Relaxed surfaces of HS7Cd6ZnCl (Pmn21)

Miller indices refer to the conventional cell with roughly a = 4.1 Å, b = 45.1 Å, c = 4.1 Å. A slab's termination, or an adsorbate's site, needn't be the most stable one. Unless it was free, the lattice is the bulk crystal's, which may come from another functional.

A (010) slab (12 Cd, 2 Cl, 2 H, 14 S and 2 Zn atoms), relaxed in r2SCAN+rVV10:
32
Lattice="4.0729 0 0 0 4.0751 0 0 0 58.0428" pbc="T T F"
H 0.789 2.038 7.219
S 2.033 2.038 7.734
Cd 1.79 0 9.244
S 3.841 0 10.744
Zn 3.853 2.038 11.951
S 1.816 2.038 13.156
Cd 1.816 0 14.653
S 3.852 0 16.149
Cd 3.853 2.038 17.644
S 1.817 2.038 19.139
Cd 1.817 0 20.634
S 3.854 0 22.13
Cd 3.854 2.038 23.624
S 1.818 2.038 25.119
Cd 1.818 0 26.599
Cl 3.855 0 28.02
Cl 1.818 2.038 30.023
Cd 3.855 2.038 31.444
S 3.854 0 32.924
Cd 1.818 0 34.419
S 1.817 2.038 35.913
Cd 3.854 2.038 37.409
S 3.853 0 38.903
Cd 1.817 0 40.399
S 1.816 2.038 41.894
Cd 3.852 2.038 43.389
S 3.852 0 44.887
Zn 1.817 0 46.092
S 1.805 2.038 47.299
Cd 3.827 2.038 48.799
S 4.069 0 50.309
H 2.825 0 50.824

A (010) slab (12 Cd, 2 Cl, 2 H, 14 S and 2 Zn atoms), relaxed in r2SCAN+rVV10:
32
Lattice="4.0729 0 0 0 4.0751 0 0 0 57.5752" pbc="T T F"
Cl 1.815 2.038 7.149
Cd 3.851 2.038 8.596
S 3.851 0 10.08
Cd 1.815 0 11.578
S 1.815 2.038 13.075
Cd 3.851 2.038 14.573
S 3.851 0 16.069
Cd 1.815 0 17.566
S 1.815 2.038 19.063
Cd 3.851 2.038 20.56
S 3.853 0 22.058
Zn 1.817 0 23.264
S 1.804 2.038 24.47
Cd 3.824 2.038 25.97
S 0.007 0 27.466
H 2.841 0 27.996
H 0.805 2.038 29.58
S 2.044 2.038 30.109
Cd 1.787 0 31.605
S 3.841 0 33.105
Zn 3.854 2.038 34.311
S 1.816 2.038 35.517
Cd 1.815 0 37.015
S 3.851 0 38.513
Cd 3.851 2.038 40.009
S 1.815 2.038 41.506
Cd 1.815 0 43.003
S 3.851 0 44.5
Cd 3.851 2.038 45.997
S 1.815 2.038 47.495
Cd 1.815 0 48.979
Cl 3.851 0 50.426

A (010) slab (24 Cd, 4 Cl, 4 H, 28 S and 4 Zn atoms), relaxed in r2SCAN+rVV10 with the first 34 atoms held:
64
Lattice="4.0729 0 0 0 4.0751 0 0 0 102.7863" pbc="T T F"
H 2.845 0 28.013
H 0.809 2.038 29.562
S 2.044 2.038 30.1
Cd 1.787 0 31.595
S 3.84 0 33.094
Zn 3.853 2.038 34.301
S 1.816 2.038 35.508
Cd 1.814 0 37.006
S 3.851 0 38.503
Cd 3.851 2.038 39.998
S 1.815 2.038 41.495
Cd 1.815 0 42.99
S 3.851 0 44.487
Cd 3.851 2.038 45.983
S 1.815 2.038 47.478
Cd 1.815 0 48.96
Cl 3.851 0 50.385
Cl 1.815 2.038 52.401
Cd 3.851 2.038 53.827
S 3.851 0 55.308
Cd 1.815 0 56.804
S 1.815 2.038 58.299
Cd 3.851 2.038 59.796
S 3.851 0 61.292
Cd 1.815 0 62.788
S 1.815 2.038 64.284
Cd 3.851 2.038 65.78
S 3.852 0 67.278
Zn 1.817 0 68.485
S 1.804 2.038 69.692
Cd 3.823 2.038 71.192
S 0.008 0 72.687
H 2.845 0 73.225
H 0.809 2.038 74.773
Cl 1.814 2.038 7.126
Cd 3.85 2.038 8.575
S 3.85 0 10.062
Cd 1.813 0 11.562
S 1.813 2.038 13.061
Cd 3.85 2.038 14.561
S 3.849 0 16.059
Cd 1.812 0 17.558
S 1.812 2.038 19.056
Cd 3.848 2.038 20.555
S 3.848 0 22.055
Zn 1.812 0 23.262
S 1.798 2.038 24.47
Cd 3.818 2.038 25.973
S 0.006 0 27.47
S 2.042 2.038 75.316
Cd 1.782 0 76.813
S 3.834 0 78.316
Zn 3.849 2.038 79.524
S 1.811 2.038 80.731
Cd 1.811 0 82.231
S 3.848 0 83.73
Cd 3.849 2.038 85.229
S 1.813 2.038 86.727
Cd 1.813 0 88.226
S 3.85 0 89.725
Cd 3.85 2.038 91.224
S 1.813 2.038 92.724
Cd 1.814 0 94.211
Cl 3.85 0 95.66

A (010) slab (24 Cd, 4 Cl, 4 H, 28 S and 4 Zn atoms), relaxed in r2SCAN+rVV10 with the first 32 atoms held:
64
Lattice="4.0729 0 0 0 4.0751 0 0 0 103.2539" pbc="T T F"
Cl 1.815 2.038 30.029
Cd 3.851 2.038 31.455
S 3.851 0 32.936
Cd 1.815 0 34.432
S 1.815 2.038 35.927
Cd 3.851 2.038 37.424
S 3.851 0 38.92
Cd 1.815 0 40.416
S 1.815 2.038 41.912
Cd 3.851 2.038 43.409
S 3.852 0 44.907
Zn 1.817 0 46.113
S 1.804 2.038 47.32
Cd 3.823 2.038 48.82
S 0.008 0 50.315
H 2.845 0 50.853
H 0.809 2.038 52.401
S 2.044 2.038 52.939
Cd 1.787 0 54.434
S 3.84 0 55.934
Zn 3.853 2.038 57.141
S 1.816 2.038 58.347
Cd 1.814 0 59.845
S 3.851 0 61.342
Cd 3.851 2.038 62.837
S 1.815 2.038 64.334
Cd 1.815 0 65.83
S 3.851 0 67.327
Cd 3.851 2.038 68.822
S 1.815 2.038 70.318
Cd 1.815 0 71.799
Cl 3.851 0 73.225
H 0.789 2.038 7.219
S 2.033 2.038 7.734
Cd 1.79 0 9.244
S 3.841 0 10.744
Zn 3.853 2.038 11.951
S 1.816 2.038 13.156
Cd 1.816 0 14.653
S 3.852 0 16.149
Cd 3.853 2.038 17.644
S 1.817 2.038 19.139
Cd 1.817 0 20.634
S 3.854 0 22.13
Cd 3.854 2.038 23.624
S 1.818 2.038 25.119
Cd 1.818 0 26.599
Cl 3.855 0 28.02
Cl 1.818 2.038 75.234
Cd 3.855 2.038 76.655
S 3.854 0 78.135
Cd 1.818 0 79.63
S 1.817 2.038 81.124
Cd 3.854 2.038 82.62
S 3.853 0 84.114
Cd 1.817 0 85.61
S 1.816 2.038 87.105
Cd 3.852 2.038 88.601
S 3.852 0 90.098
Zn 1.817 0 91.303
S 1.805 2.038 92.51
Cd 3.827 2.038 94.01
S 4.069 0 95.52
H 2.825 0 96.035
